Relaxed structures: Fm-3m Al(111) on P-6m2 TaN(10-10)

6 cells of Al(111) on 5 of TaN(10-10), with [10-1] along [0001]; the film is strained by +2.4% and +0.3% in the plane and −0.8% along its normal. The learned potential PET-MAD placed the film on the substrate, for up to three pairs of terminations. DFT then relaxed up to 6 Å on each side of the interface, with the rest of the substrate held and the rest of the film rigid, and the same atoms of each slab alone.

The interface (Al36N25Ta25), relaxed in r2SCAN+rVV10:
86
Lattice="2.8808 0 0 0 14.6525 0 0 0 38.4" pbc="T T F"
Ta 0.001 0.002 7.084
Ta 0.001 2.932 7.084
Ta 0.001 5.863 7.084
Ta 0.001 8.793 7.084
Ta 0.001 11.724 7.084
N 1.439 1.467 7.918
N 1.439 4.397 7.918
N 1.439 7.328 7.918
N 1.439 10.258 7.918
N 1.439 13.189 7.918
Ta 0.002 1.466 9.602
Ta 0.002 4.396 9.602
Ta 0.002 7.327 9.602
Ta 0.002 10.257 9.602
Ta 0.002 13.188 9.602
N 1.438 -0.001 10.453
N 1.438 2.929 10.453
N 1.438 5.86 10.453
N 1.438 8.79 10.453
N 1.438 11.721 10.453
Ta 0 0 12.135
Ta 0 2.93 12.135
Ta 0 5.861 12.135
Ta 0 8.791 12.135
Ta 0 11.722 12.135
N 1.44 1.465 12.981
N 1.44 4.396 12.981
N 1.44 7.326 12.981
N 1.44 10.257 12.981
N 1.44 13.187 12.981
Ta 2.877 1.468 14.669
Ta 2.874 4.396 14.666
Ta 2.877 7.328 14.67
Ta 0.002 10.262 14.692
Ta 0.001 13.181 14.689
N 1.438 0.006 15.518
N 1.431 2.934 15.511
N 1.431 5.86 15.507
N 1.439 8.789 15.522
N 1.446 11.721 15.56
Ta 2.876 0.018 17.206
Ta 2.864 2.943 17.206
Ta 2.862 5.848 17.198
Ta 2.878 8.774 17.219
Ta 0.017 11.723 17.291
N 1.389 1.499 17.95
N 1.449 4.4 17.924
N 1.464 13.25 17.938
N 1.387 7.282 17.961
N 1.463 10.204 17.952
Al 0.807 1.767 19.828
Al 1.783 4.425 19.827
Al 0.513 7.076 19.808
Al 1.661 9.529 19.812
Al 1.647 13.81 19.823
Al 0.214 11.695 20.383
Al 0.331 0.302 22.162
Al 1.831 2.746 22.203
Al 0.373 5.182 22.163
Al 1.791 7.615 22.152
Al 0.334 9.996 22.335
Al 1.715 12.57 22.4
Al 1.767 1.08 24.534
Al 0.327 3.522 24.534
Al 1.767 5.964 24.534
Al 0.327 8.406 24.534
Al 1.767 10.849 24.534
Al 0.327 13.291 24.534
Al 0.327 1.894 26.811
Al 1.767 4.336 26.811
Al 0.327 6.778 26.811
Al 1.767 9.22 26.811
Al 0.327 11.663 26.811
Al 1.767 14.105 26.811
Al 0.329 0.253 29.084
Al 1.77 2.695 29.084
Al 0.329 5.137 29.084
Al 1.77 7.579 29.084
Al 0.329 10.021 29.084
Al 1.77 12.463 29.084
Al 1.768 1.062 31.385
Al 0.327 3.504 31.385
Al 1.768 5.947 31.385
Al 0.327 8.389 31.385
Al 1.768 10.831 31.385
Al 0.327 13.273 31.385

The strained slab of Fm-3m Al(111) alone (Al36), relaxed in r2SCAN+rVV10:
36
Lattice="2.8808 0 0 0 14.6525 0 0 0 25.6" pbc="T T F"
Al 0.286 1.925 7.088
Al 1.726 4.367 7.088
Al 0.286 6.809 7.088
Al 1.726 9.252 7.088
Al 0.286 11.694 7.088
Al 1.726 14.136 7.088
Al 0.29 0.295 9.388
Al 1.73 2.737 9.388
Al 0.29 5.179 9.388
Al 1.73 7.622 9.388
Al 0.29 10.064 9.388
Al 1.73 12.506 9.388
Al 1.729 1.099 11.661
Al 0.289 3.541 11.661
Al 1.729 5.983 11.661
Al 0.289 8.425 11.661
Al 1.729 10.867 11.661
Al 0.289 13.31 11.661
Al 0.289 1.913 13.938
Al 1.729 4.355 13.938
Al 0.289 6.797 13.938
Al 1.729 9.239 13.938
Al 0.289 11.681 13.938
Al 1.729 14.124 13.938
Al 0.291 0.272 16.211
Al 1.732 2.714 16.211
Al 0.291 5.156 16.211
Al 1.732 7.598 16.211
Al 0.291 10.04 16.211
Al 1.732 12.482 16.211
Al 1.73 1.081 18.512
Al 0.289 3.523 18.512
Al 1.73 5.965 18.512
Al 0.289 8.408 18.512
Al 1.73 10.85 18.512
Al 0.289 13.292 18.512
